Relaxed structures: Fdd2 Au2O3(110) on I41/a BaWO4(001)

2 cells of Au2O3(110) on 2 of BaWO4(001), with [001] along [110]; the film is strained by +3.1% and −4.6% in the plane and +0.8% along its normal. The learned potential PET-MAD placed the film on the substrate, for up to three pairs of terminations. DFT then relaxed up to 6 Å on each side of the interface, with the rest of the substrate held and the rest of the film rigid, and the same atoms of each slab alone.

The interface (48 Au, 12 Ba, 120 O and 12 W atoms), relaxed in r2SCAN+rVV10:
192
Lattice="5.609 5.609 0 -5.609 5.609 0 0 0 57.6" pbc="T T F"
O -1.224 2.014 7.212
O 1.208 3.602 7.212
O -1.224 7.623 7.212
O 1.208 9.211 7.212
Ba -2.804 5.607 8.132
Ba 2.805 5.607 8.132
W -0.004 2.802 8.217
W -0.004 8.411 8.217
O 0.81 1.493 9.151
O -0.814 4.106 9.162
O 0.81 7.102 9.151
O -0.814 9.715 9.162
O -3.533 4.098 10.286
O 2.076 4.098 10.286
O -2.076 7.116 10.288
O 3.533 7.116 10.288
Ba 0.001 0 11.274
W -2.804 2.803 11.276
Ba 0.001 5.609 11.274
W -2.804 8.412 11.276
O 1.509 2.088 12.273
O -1.509 3.521 12.273
O 1.509 7.697 12.273
O -1.509 9.13 12.273
O -4.1 4.892 13.414
O 1.509 4.892 13.414
O -1.509 6.326 13.414
O 4.1 6.326 13.414
Ba 0 2.804 14.414
W -2.804 5.609 14.414
W 2.804 5.609 14.414
Ba 0 8.414 14.414
O -2.088 4.314 15.413
O 3.521 4.314 15.413
O -3.521 6.904 15.413
O 2.088 6.904 15.413
O -0.717 1.295 16.554
O 0.717 4.314 16.554
O -0.717 6.904 16.554
O 0.717 9.923 16.554
W 0 0 17.554
Ba -2.804 2.804 17.554
Ba 2.804 2.804 17.554
W 0 5.609 17.554
O -1.295 4.892 18.554
O 4.314 4.892 18.554
O -4.314 6.326 18.554
O 1.295 6.326 18.554
O -1.295 2.088 19.694
O 1.295 3.521 19.694
O -1.295 7.697 19.694
O 1.295 9.13 19.694
W -0.018 2.849 20.692
Ba -2.776 5.678 20.722
W -0.038 8.477 20.668
Ba 2.686 5.683 20.785
O -0.7 4.214 21.602
O -0.744 9.846 21.562
O 0.729 1.563 21.683
O 0.642 7.271 21.791
O -2.162 7.561 22.797
O 3.676 7.421 22.919
O 1.701 4.192 22.969
O -2.857 4.556 23.34
Ba 0.045 11.132 23.667
W 2.569 2.971 23.954
W -2.541 2.977 24.109
Ba -0.274 6.108 24.134
O 1.513 7.965 24.617
O 1.173 2.039 24.716
O 3.406 4.602 24.681
O -1.277 3.108 25.433
O -1.911 7.935 25.445
O -4.76 5.008 25.958
Au 3.833 3.977 26.516
Au 1.06 1.198 26.579
O 0.346 7.37 26.919
O -2.339 4.956 27.019
Au -0.631 4.02 27.148
O 1.215 3.108 27.266
O 3.97 5.828 27.316
Au 2.143 6.739 27.303
Au -3.592 4.267 28.411
O -4.608 6.004 28.398
Au -0.866 6.989 28.415
O -1.754 8.774 28.372
O 0.057 5.242 28.6
O -2.577 2.581 28.651
Au 1.939 3 29.141
Au 4.723 5.764 29.163
O 0.108 2.9 29.843
O 2.879 5.741 29.848
O -2.014 6.469 29.934
O 0.832 9.279 29.877
Au 0.062 4.708 30.579
Au 2.904 7.554 30.585
O 2.51 3.022 31.11
O 5.316 5.814 31.113
Au -4.179 4.847 31.328
Au -1.382 7.658 31.341
O -2.467 3.81 31.389
O 0.316 6.593 31.386
Au 1.181 2.31 32.506
O 0.14 4.022 32.455
Au 3.985 5.114 32.506
O 2.945 6.827 32.455
O -3.474 6.184 32.731
O -0.67 8.989 32.731
Au -1.741 3.778 33.253
Au 1.063 6.582 33.253
O 0.001 1.722 33.968
O -3.569 3.76 33.97
O 2.805 4.526 33.968
O -0.764 6.564 33.97
Au -3.552 5.589 34.686
Au -0.747 8.394 34.686
O -1.141 3.872 35.207
O 1.664 6.677 35.207
Au 0.586 2.904 35.431
Au 3.391 5.708 35.431
O -3.313 7.469 35.486
O -0.508 10.274 35.486
Au -2.475 3.161 36.614
O -3.516 4.874 36.563
Au 0.329 5.966 36.614
O -0.711 7.678 36.563
O 1.283 4.231 36.839
O 4.088 7.036 36.839
Au -2.593 7.434 37.362
Au 0.212 10.239 37.362
O 1.188 1.807 38.078
O 3.993 4.612 38.078
O -0.851 5.378 38.076
O 1.954 8.183 38.076
Au 1.206 3.636 38.794
Au 4.01 6.441 38.794
O -1.993 7.529 39.316
O 0.812 10.333 39.316
Au -3.07 3.755 39.539
Au -0.266 6.56 39.539
O -1.36 2.712 39.594
O 1.444 5.516 39.594
O 1.242 2.921 40.671
O 4.046 5.725 40.671
Au -3.327 6.817 40.722
Au -0.523 9.622 40.722
O -2.373 5.083 40.947
O 0.432 7.888 40.947
Au -0.64 2.677 41.47
Au 2.165 5.481 41.47
O -2.468 2.659 42.186
O 0.337 5.463 42.186
O -4.507 6.23 42.185
O -1.703 9.034 42.185
Au -2.45 4.488 42.902
Au 0.354 7.293 42.902
O -0.04 2.771 43.424
O 2.765 5.576 43.424
Au 1.687 1.802 43.647
Au 4.492 4.607 43.647
O -2.212 6.368 43.702
O 0.593 9.172 43.702
Au -1.374 2.06 44.831
O -2.415 3.773 44.779
Au 1.43 4.865 44.831
O 0.39 6.577 44.779
O 2.394 3.134 45.032
O 5.198 5.938 45.032
Au -1.479 6.323 45.596
Au 1.326 9.127 45.596
O 0.285 4.266 46.305
O -3.31 6.316 46.316
O 3.089 7.07 46.305
O -0.506 9.121 46.316
Au 2.302 2.56 46.961
Au 5.106 5.365 46.961
O -3.624 3.624 47.529
O -0.819 6.429 47.529
O -0.225 1.601 47.83
Au -1.889 2.694 47.752
O 2.58 4.406 47.83
Au 0.915 5.499 47.752
O -3.164 7.558 48.947
O -0.359 10.363 48.947
Au -2.058 5.703 48.999
Au 0.746 8.508 48.999
O -1.212 3.957 49.118
O 1.592 6.761 49.118
Au -4.782 6.366 49.38
Au -1.978 9.17 49.38
O -3.436 5.303 50.349
O -0.631 8.107 50.349

The strained slab of Fdd2 Au2O3(110) alone (48 Au and 72 O atoms), relaxed in r2SCAN+rVV10:
120
Lattice="5.609 5.609 0 -5.609 5.609 0 0 0 38.4" pbc="T T F"
O -0.685 2.684 6.93
O 0.046 10.84 6.939
Au 0.463 1.325 7.845
O 0.134 7.782 8.166
Au -0.932 9.683 8.16
O -2.309 4.868 8.262
Au -0.546 4.001 8.41
O 1.247 3.065 8.549
Au 2.003 6.951 8.537
O 3.751 5.807 8.685
O -4.64 5.959 9.584
Au -3.546 4.307 9.708
Au -0.933 7.018 9.722
O -1.861 8.734 9.703
O 0.052 5.314 9.874
O -2.563 2.629 9.986
Au 1.879 2.979 10.434
Au 4.662 5.808 10.494
O 0.062 2.941 11.158
O 2.841 5.805 11.211
O 0.833 9.357 11.164
O -1.996 6.44 11.261
Au 0.063 4.764 11.867
Au 2.887 7.622 11.906
O 2.485 3.039 12.395
O 5.307 5.869 12.422
Au -4.188 4.907 12.628
Au -1.391 7.69 12.643
O -2.474 3.877 12.695
O 0.318 6.648 12.689
Au 1.17 2.357 13.811
O 0.13 4.07 13.759
Au 3.974 5.162 13.811
O 2.934 6.874 13.759
O -3.485 6.232 14.035
O -0.68 9.037 14.035
Au -1.752 3.826 14.558
Au 1.053 6.63 14.558
O -0.01 1.77 15.273
O -3.58 3.808 15.274
O 2.794 4.574 15.273
O -0.775 6.612 15.274
Au -3.562 5.637 15.99
Au -0.758 8.441 15.99
O -1.152 3.92 16.512
O 1.653 6.725 16.512
Au 0.575 2.951 16.735
Au 3.38 5.756 16.735
O -3.324 7.517 16.79
O -0.519 10.321 16.79
Au -2.486 3.209 17.919
O -3.527 4.921 17.867
Au 0.318 6.013 17.919
O -0.722 7.726 17.867
O 1.273 4.279 18.143
O 4.077 7.084 18.143
Au -2.603 7.482 18.666
Au 0.201 10.286 18.666
O 1.178 1.855 19.382
O 3.982 4.659 19.382
O -0.862 5.426 19.381
O 1.943 8.23 19.381
Au 1.195 3.684 20.099
Au 3.999 6.489 20.099
O -2.003 7.576 20.62
O 0.801 10.381 20.62
Au -3.081 3.803 20.844
Au -0.276 6.607 20.844
O -1.371 2.759 20.898
O 1.434 5.564 20.898
O 1.231 2.969 21.976
O 4.035 5.773 21.976
Au -3.338 6.865 22.027
Au -0.534 9.67 22.027
O -2.384 5.131 22.251
O 0.421 7.936 22.251
Au -0.651 2.724 22.774
Au 2.154 5.529 22.774
O -2.479 2.707 23.49
O 0.326 5.511 23.49
O -4.518 6.277 23.489
O -1.714 9.082 23.489
Au -2.461 4.536 24.207
Au 0.343 7.34 24.207
O -0.05 2.819 24.728
O 2.754 5.623 24.728
Au 1.677 1.85 24.952
Au 4.481 4.655 24.952
O -2.223 6.416 25.007
O 0.582 9.22 25.007
Au -1.385 2.108 26.135
O -2.425 3.82 26.084
Au 1.419 4.912 26.135
O 0.379 6.625 26.084
O 2.383 3.181 26.337
O 5.187 5.986 26.337
Au -1.49 6.371 26.9
Au 1.315 9.175 26.9
O 0.274 4.313 27.61
O -3.321 6.364 27.62
O 3.079 7.118 27.61
O -0.517 9.168 27.62
Au 2.291 2.608 28.265
Au 5.095 5.413 28.265
O -3.634 3.672 28.833
O -0.83 6.476 28.833
O -0.236 1.649 29.134
Au -1.9 2.742 29.057
O 2.569 4.454 29.134
Au 0.904 5.546 29.057
Au -2.069 5.751 30.304
O -3.175 7.606 30.252
Au 0.736 8.555 30.304
O -0.37 10.411 30.252
O -1.223 4.005 30.423
O 1.582 6.809 30.423
Au -4.793 6.413 30.685
Au -1.989 9.218 30.685
O -3.447 5.35 31.654
O -0.642 8.155 31.654
